Relaxed surfaces of Rb2K4Mg3Si3Te6Se6 (P-421m)

Miller indices refer to the conventional cell with roughly a = 8.3 Å, c = 20.6 Å. A slab's termination, or an adsorbate's site, needn't be the most stable one. Unless it was free, the lattice is the bulk crystal's, which may come from another functional.

A (110) slab (16 K, 12 Mg, 8 Rb, 24 Se, 12 Si and 24 Te atoms), relaxed in r2SCAN+rVV10:
96
Lattice="11.8042 0 0 0 20.5544 0 0 0 27.7042" pbc="T T F"
K 0.193 18.783 8.335
K 11.561 1.819 8.387
Rb 11.716 8.64 8.526
Rb 0.273 11.996 8.484
K 11.567 15.248 8.604
Te 2.91 3.329 8.741
K 0.135 5.335 8.705
Te 8.83 20.258 8.728
Te 2.926 16.629 8.798
Se 9.003 6.773 9.101
Se 2.925 10.052 9.141
Se 8.985 13.313 9.096
Te 5.028 0.291 10.654
Mg 8.372 1.712 10.726
Te 6.686 3.926 10.692
Te 6.748 17.24 10.697
Mg 3.236 18.712 10.745
Si 3.015 1.803 10.779
Mg 3.367 5.323 10.797
Si 8.717 18.796 10.815
Te 1.115 0.12 10.935
Si 8.739 5.371 10.901
Se 4.938 7.337 10.886
Mg 8.637 8.63 10.936
Se 6.99 10.593 10.88
Si 8.818 11.935 10.941
Se 4.859 13.861 10.931
Si 3.025 15.197 10.919
Mg 8.614 15.176 10.892
Se 1.365 7.092 11.023
Si 3.084 8.646 10.96
Se 10.587 10.444 11.019
Mg 3.189 11.906 10.969
Te 10.685 17.215 11.025
Te 10.55 3.583 11.058
Se 1.24 13.747 11.053
Se 8.796 6.747 12.738
Se 8.852 13.391 12.73
Te 2.948 3.355 12.778
Se 3.003 10.065 12.77
Te 2.931 16.862 12.828
Te 8.778 20.394 12.782
K 5.853 1.749 13.801
K 0.041 5.282 13.836
Rb 11.801 8.602 13.799
K 5.867 15.281 13.818
K 5.868 18.808 13.76
K 11.755 1.749 13.903
K 5.943 5.282 13.869
Rb 5.899 8.602 13.905
Rb 0.046 11.963 13.851
Rb 5.948 11.963 13.854
K 11.769 15.281 13.887
K 11.77 18.808 13.944
Te 8.85 3.355 14.926
Se 8.905 10.065 14.934
Te 8.833 16.862 14.876
Te 2.876 20.394 14.922
Se 2.894 6.747 14.967
Se 2.95 13.391 14.974
Te 4.648 3.583 16.646
Se 7.267 7.092 16.682
Si 8.987 8.646 16.744
Se 4.684 10.444 16.686
Mg 9.091 11.906 16.735
Se 7.142 13.747 16.651
Te 4.783 17.215 16.68
Te 7.017 0.12 16.769
Si 2.837 5.371 16.803
Se 10.84 7.337 16.819
Mg 2.734 8.63 16.769
Se 1.088 10.593 16.825
Si 2.916 11.935 16.764
Se 10.761 13.861 16.773
Mg 2.712 15.176 16.812
Si 8.927 15.197 16.786
Si 8.917 1.803 16.925
Mg 9.269 5.323 16.908
Si 2.815 18.796 16.89
Mg 2.469 1.712 16.979
Te 0.784 3.926 17.012
Te 0.846 17.24 17.007
Mg 9.138 18.712 16.959
Te 10.93 0.291 17.05
Se 3.101 6.773 18.603
Se 8.827 10.052 18.563
Se 3.083 13.313 18.608
Te 8.828 16.629 18.906
Te 8.812 3.329 18.963
K 6.037 5.335 18.999
Te 2.928 20.258 18.976
K 5.665 15.248 19.1
Rb 5.814 8.64 19.178
Rb 6.175 11.996 19.221
K 5.659 1.819 19.317
K 6.095 18.783 19.369

A (110) slab (24 K, 18 Mg, 12 Rb, 36 Se, 18 Si and 36 Te atoms), relaxed in r2SCAN+rVV10 with the first 66 atoms held:
144
Lattice="11.8042 0 0 0 20.5544 0 0 0 33.6063" pbc="T T F"
Te 2.951 3.369 12.892
Te 2.951 16.772 12.888
Te 8.853 20.346 12.886
K 0 1.775 13.852
K 5.902 1.775 13.852
K 0 5.32 13.852
K 5.902 5.32 13.852
Rb 0 8.609 13.852
Rb 5.902 8.609 13.852
Rb 0 11.946 13.852
Rb 5.902 11.946 13.852
K 0 15.235 13.852
K 5.902 15.235 13.852
K 0 18.779 13.852
K 5.902 18.779 13.852
Te 8.853 3.369 14.812
Te 8.853 16.772 14.816
Te 2.951 20.346 14.818
Se 2.951 6.763 14.977
Se 8.853 10.06 14.989
Se 2.951 13.337 14.988
Te 6.868 0.209 16.803
Te 10.838 0.209 16.803
Mg 2.951 1.79 16.803
Si 8.853 1.793 16.803
Te 0.964 3.782 16.803
Te 4.938 3.782 16.803
Si 2.951 5.365 16.803
Mg 8.853 5.373 16.803
Se 7.038 7.217 16.803
Se 10.668 7.217 16.803
Mg 2.951 8.634 16.803
Si 8.853 8.642 16.803
Se 1.137 10.494 16.803
Se 4.765 10.494 16.803
Si 2.951 11.913 16.803
Mg 8.853 11.921 16.803
Se 7.027 13.791 16.803
Se 10.679 13.791 16.803
Mg 2.951 15.181 16.803
Si 8.853 15.189 16.803
Te 0.96 17.186 16.803
Te 4.942 17.186 16.803
Si 2.951 18.761 16.803
Mg 8.853 18.764 16.803
Se 2.951 6.763 18.629
Se 8.853 10.06 18.617
Se 2.951 13.337 18.618
Te 8.853 3.369 18.794
Te 8.853 16.772 18.79
Te 2.951 20.346 18.788
K 0 1.775 19.754
K 5.902 1.775 19.754
K 0 5.32 19.754
K 5.902 5.32 19.754
Rb 0 8.609 19.754
Rb 5.902 8.609 19.754
Rb 0 11.946 19.754
Rb 5.902 11.946 19.754
K 0 15.235 19.754
K 5.902 15.235 19.754
K 0 18.779 19.754
K 5.902 18.779 19.754
Te 2.951 3.369 20.714
Te 2.951 16.772 20.718
Te 8.853 20.346 20.72
K 11.584 1.799 8.432
K 0.224 18.774 8.386
Rb 11.693 8.616 8.543
Rb 0.251 11.963 8.497
K 11.588 15.222 8.602
K 0.156 5.324 8.694
Te 2.927 3.314 8.837
Te 8.857 20.257 8.815
Te 2.944 16.629 8.851
Se 9 6.743 9.116
Se 2.905 10.016 9.146
Se 8.983 13.296 9.111
Te 5.054 0.282 10.749
Te 6.712 3.888 10.724
Mg 8.42 1.689 10.831
Te 6.754 17.245 10.755
Mg 3.278 18.679 10.839
Si 3.047 1.801 10.885
Mg 3.317 5.312 10.871
Si 8.748 5.349 10.925
Se 4.908 7.307 10.883
Mg 8.631 8.608 10.937
Se 6.98 10.567 10.872
Si 8.804 11.912 10.949
Se 4.87 13.821 10.933
Si 3.04 15.158 10.94
Mg 8.6 15.156 10.909
Si 8.741 18.78 10.886
Te 1.154 0.104 10.974
Si 3.059 8.621 10.974
Se 10.574 10.421 11.036
Mg 3.191 11.875 10.964
Se 1.248 13.711 11.049
Te 10.689 17.164 11.025
Te 10.588 3.593 11.069
Se 1.326 7.084 11.055
Se 8.83 13.362 12.743
Se 8.793 6.743 12.753
Se 2.986 10.049 12.776
Se 2.986 10.049 20.83
Se 8.793 6.743 20.854
Se 8.83 13.362 20.863
Te 10.588 3.593 22.537
Te 1.154 0.104 22.632
Se 1.326 7.084 22.551
Si 3.059 8.621 22.633
Se 10.574 10.421 22.571
Mg 3.191 11.875 22.642
Se 1.248 13.711 22.557
Te 10.689 17.164 22.582
Si 3.047 1.801 22.722
Mg 3.317 5.312 22.735
Si 8.748 5.349 22.681
Se 4.908 7.307 22.723
Mg 8.631 8.608 22.669
Se 6.98 10.567 22.734
Si 8.804 11.912 22.657
Se 4.87 13.821 22.674
Si 3.04 15.158 22.667
Mg 8.6 15.156 22.697
Si 8.741 18.78 22.72
Mg 8.42 1.689 22.775
Mg 3.278 18.679 22.768
Te 5.054 0.282 22.857
Te 6.712 3.888 22.882
Te 6.754 17.245 22.851
Se 9 6.743 24.49
Se 2.905 10.016 24.46
Se 8.983 13.296 24.495
Te 2.927 3.314 24.769
Te 2.944 16.629 24.756
Te 8.857 20.257 24.791
K 0.156 5.324 24.912
K 11.588 15.222 25.004
Rb 11.693 8.616 25.064
Rb 0.251 11.963 25.109
K 11.584 1.799 25.174
K 0.224 18.774 25.221
